Relaxed surfaces of MnFe6Co5 (Cmmm)

Miller indices refer to the conventional cell with roughly a = 4.0 Å, b = 12.1 Å, c = 5.7 Å. A slab's termination, or an adsorbate's site, needn't be the most stable one. Unless it was free, the lattice is the bulk crystal's, which may come from another functional.

A (010) slab (10 Co, 12 Fe and 2 Mn atoms, net moment 59.4 μB), relaxed in r2SCAN:
24
Lattice="4.0275 0 0 0 5.6935 0 0 0 24.4113" pbc="T T F"
Fe 2.014 1.463 7.101
Fe 2.014 4.231 7.101
Co 0 2.847 7.241
Co 0 0 7.325
Mn 2.014 0 9.143
Fe 0 1.474 9.185
Co 2.014 2.847 9.179
Fe 0 4.22 9.185
Co 0 0 11.188
Fe 2.014 1.436 11.222
Co 0 2.847 11.213
Fe 2.014 4.257 11.222
Co 2.014 0 13.223
Fe 0 1.436 13.189
Co 2.014 2.847 13.198
Fe 0 4.257 13.189
Fe 2.014 1.474 15.226
Co 0 2.847 15.232
Fe 2.014 4.22 15.226
Mn 0 0 15.268
Co 2.014 0 17.087
Co 2.014 2.847 17.17
Fe 0 1.463 17.31
Fe 0 4.231 17.31

A (010) slab with H2O added as an adsorbate (20 Co, 24 Fe, 2 H, 4 Mn and 1 O atoms, net moment 118.9 μB), relaxed in r2SCAN with the first 24 atoms held:
51
Lattice="4.0275 5.6935 0 -4.0275 5.6935 0 0 0 24.4113" pbc="T T F"
Fe -2.014 4.231 5.851
Fe 2.014 4.231 5.851
Fe -2.014 7.156 5.851
Fe 2.014 7.156 5.851
Co 0 2.847 5.991
Co 0 8.54 5.991
Co 0 0 6.075
Co 0 5.694 6.075
Fe 0 1.474 7.935
Co -2.014 2.847 7.929
Co 2.014 2.847 7.929
Fe 0 4.22 7.935
Mn -2.014 5.694 7.893
Mn 2.014 5.694 7.893
Fe 0 7.167 7.935
Fe 0 9.913 7.935
Co 0 0 9.938
Co 0 5.694 9.938
Co 0 2.847 9.963
Fe -2.014 4.257 9.972
Fe 2.014 4.257 9.972
Fe -2.014 7.13 9.972
Fe 2.014 7.13 9.972
Co 0 8.54 9.963
Fe 0 1.436 11.942
Fe 0 4.251 11.943
Fe 0 7.132 11.935
Co -2.013 8.54 11.945
Co 2.013 8.54 11.945
Fe 0 9.955 11.943
Co -2.015 5.693 11.975
Co 2.015 5.693 11.975
Co 0 2.836 13.99
Fe -2.014 4.217 13.969
Fe 2.014 4.217 13.969
Mn 0 5.699 14.009
Fe -2.016 7.174 13.976
Fe 2.016 7.174 13.976
Co 0 8.54 13.972
Mn 0 0.02 14.055
Co -2.017 5.684 15.816
Co 2.017 5.684 15.816
Co -2.008 8.544 15.91
Co 2.008 8.544 15.91
Fe 0 4.246 16.031
Fe 0 9.884 16.046
Fe 0 7.149 16.059
Fe 0 1.475 16.23
O 0 1.229 18.391
H -3.258 6.356 18.548
H 3.258 6.356 18.548

A (010) slab with H2O added as an adsorbate (20 Co, 24 Fe, 2 H, 4 Mn and 1 O atoms, net moment 119.1 μB), relaxed in r2SCAN with the first 24 atoms held:
51
Lattice="4.0275 5.6935 0 -4.0275 5.6935 0 0 0 24.4113" pbc="T T F"
Fe -2.014 4.231 5.851
Fe 2.014 4.231 5.851
Fe -2.014 7.156 5.851
Fe 2.014 7.156 5.851
Co 0 2.847 5.991
Co 0 8.54 5.991
Co 0 0 6.075
Co 0 5.694 6.075
Fe 0 1.474 7.935
Co -2.014 2.847 7.929
Co 2.014 2.847 7.929
Fe 0 4.22 7.935
Mn -2.014 5.694 7.893
Mn 2.014 5.694 7.893
Fe 0 7.167 7.935
Fe 0 9.913 7.935
Co 0 0 9.938
Co 0 5.694 9.938
Co 0 2.847 9.963
Fe -2.014 4.257 9.972
Fe 2.014 4.257 9.972
Fe -2.014 7.13 9.972
Fe 2.014 7.13 9.972
Co 0 8.54 9.963
Fe 0 1.436 11.941
Fe 0.001 4.256 11.936
Fe 0.001 7.131 11.936
Fe 0 9.951 11.941
Co -2.013 2.853 11.951
Co -2.016 5.694 11.983
Co 2.016 5.694 11.969
Co -2.013 8.534 11.951
Co -0.001 2.844 13.976
Fe -2.011 4.233 13.995
Fe 2.013 4.218 13.964
Mn 0.004 5.694 14.006
Mn 4.025 5.694 14.044
Fe -2.011 7.154 13.995
Fe 2.013 7.169 13.964
Co -0.001 8.543 13.976
Co 2.013 5.694 15.826
Co 2.013 2.857 15.911
Co -1.999 5.694 15.933
Co 2.013 8.53 15.911
Fe 0.008 4.228 16.034
Fe 0.008 7.159 16.034
Fe -0.021 1.511 16.065
Fe -0.021 9.876 16.065
O -2.383 5.694 18.171
H -1.868 4.92 18.438
H -1.868 6.467 18.438

A (010) slab with NH3 added as an adsorbate (20 Co, 24 Fe, 3 H, 4 Mn and 1 N atoms, net moment 118.9 μB), relaxed in r2SCAN with the first 24 atoms held:
52
Lattice="4.0275 5.6935 0 -4.0275 5.6935 0 0 0 24.4113" pbc="T T F"
Fe -2.014 4.231 5.851
Fe 2.014 4.231 5.851
Fe -2.014 7.156 5.851
Fe 2.014 7.156 5.851
Co 0 2.847 5.991
Co 0 8.54 5.991
Co 0 0 6.075
Co 0 5.694 6.075
Fe 0 1.474 7.935
Co -2.014 2.847 7.929
Co 2.014 2.847 7.929
Fe 0 4.22 7.935
Mn -2.014 5.694 7.893
Mn 2.014 5.694 7.893
Fe 0 7.167 7.935
Fe 0 9.913 7.935
Co 0 0 9.938
Co 0 5.694 9.938
Co 0 2.847 9.963
Fe -2.014 4.257 9.972
Fe 2.014 4.257 9.972
Fe -2.014 7.13 9.972
Fe 2.014 7.13 9.972
Co 0 8.54 9.963
Fe 0 1.434 11.942
Fe 0 4.25 11.942
Fe 0 7.133 11.933
Co -2.012 8.54 11.945
Co 2.013 8.54 11.945
Fe 0 9.956 11.944
Co -2.015 5.693 11.975
Co 2.015 5.693 11.975
Co 0 2.834 13.985
Fe -2.014 4.218 13.971
Fe 2.014 4.218 13.971
Mn 0 5.701 14.003
Fe -2.016 7.172 13.977
Fe 2.015 7.172 13.976
Co 0 8.54 13.971
Mn 0 0.023 14.06
Co -2.021 5.681 15.824
Co 2.022 5.682 15.823
Co -2.009 8.544 15.909
Co 2.011 8.542 15.907
Fe 0.001 4.249 16.014
Fe 0 7.147 16.055
Fe 0.002 9.877 16.053
Fe 0.001 1.463 16.259
N 0.003 1.373 18.379
H 0.962 1.429 18.707
H 3.624 6.198 18.708
H -0.523 2.149 18.765

A (010) slab with NH3 added as an adsorbate (20 Co, 24 Fe, 3 H, 4 Mn and 1 N atoms, net moment 118.9 μB), relaxed in r2SCAN with the first 24 atoms held:
52
Lattice="4.0275 5.6935 0 -4.0275 5.6935 0 0 0 24.4113" pbc="T T F"
Fe -2.014 4.231 5.851
Fe 2.014 4.231 5.851
Fe -2.014 7.156 5.851
Fe 2.014 7.156 5.851
Co 0 2.847 5.991
Co 0 8.54 5.991
Co 0 0 6.075
Co 0 5.694 6.075
Fe 0 1.474 7.935
Co -2.014 2.847 7.929
Co 2.014 2.847 7.929
Fe 0 4.22 7.935
Mn -2.014 5.694 7.893
Mn 2.014 5.694 7.893
Fe 0 7.167 7.935
Fe 0 9.913 7.935
Co 0 0 9.938
Co 0 5.694 9.938
Co 0 2.847 9.963
Fe -2.014 4.257 9.972
Fe 2.014 4.257 9.972
Fe -2.014 7.13 9.972
Fe 2.014 7.13 9.972
Co 0 8.54 9.963
Fe -0.001 1.437 11.936
Fe 0.001 4.257 11.935
Fe 0.001 7.13 11.935
Fe -0.001 9.95 11.936
Co -2.014 2.854 11.953
Co -2.014 5.694 11.986
Co 2.014 5.694 11.969
Co -2.014 8.533 11.953
Mn -0.001 0 14.016
Co 0 2.847 13.973
Fe -2.014 4.236 14.006
Fe 2.013 4.221 13.964
Mn 0 5.694 14.012
Fe -2.014 7.151 14.006
Fe 2.013 7.166 13.964
Co 0 8.54 13.973
Co 2.017 5.694 15.834
Co 2.014 2.863 15.914
Co 2.014 8.524 15.914
Fe -0.013 1.485 16.033
Fe 0.011 4.218 16.032
Co -2.017 5.694 15.998
Fe 0.011 7.17 16.032
Fe -0.013 9.902 16.033
N -2.055 5.694 18.16
H -1.588 4.87 18.524
H -3.004 5.694 18.523
H -1.588 6.517 18.524

A (010) slab (20 Co, 24 Fe and 4 Mn atoms, net moment 119 μB), relaxed in r2SCAN with the first 24 atoms held:
48
Lattice="4.0275 5.6935 0 -4.0275 5.6935 0 0 0 24.4113" pbc="T T F"
Fe -2.014 4.231 5.851
Fe 2.014 4.231 5.851
Fe -2.014 7.156 5.851
Fe 2.014 7.156 5.851
Co 0 2.847 5.991
Co 0 8.54 5.991
Co 0 0 6.075
Co 0 5.694 6.075
Fe 0 1.474 7.935
Co -2.014 2.847 7.929
Co 2.014 2.847 7.929
Fe 0 4.22 7.935
Mn -2.014 5.694 7.893
Mn 2.014 5.694 7.893
Fe 0 7.167 7.935
Fe 0 9.913 7.935
Co 0 0 9.938
Co 0 5.694 9.938
Co 0 2.847 9.963
Fe -2.014 4.257 9.972
Fe 2.014 4.257 9.972
Fe -2.014 7.13 9.972
Fe 2.014 7.13 9.972
Co 0 8.54 9.963
Fe 0 1.437 11.94
Co -2.014 2.847 11.948
Co 2.014 2.847 11.948
Fe 0 4.256 11.94
Fe 0 7.13 11.94
Fe 0 9.95 11.94
Co -2.014 5.693 11.975
Co 2.014 5.693 11.975
Mn 0 0 14.022
Co 0 2.847 13.984
Fe -2.014 4.219 13.977
Fe 2.014 4.219 13.977
Mn 0 5.694 14.021
Fe -2.015 7.168 13.977
Fe 2.014 7.168 13.977
Co 0 8.54 13.983
Co -2.015 5.693 15.835
Co 2.015 5.694 15.835
Co -2.013 2.847 15.919
Co 2.013 2.847 15.919
Fe 0 1.465 16.065
Fe 0 4.23 16.064
Fe 0 7.157 16.063
Fe 0 9.921 16.064
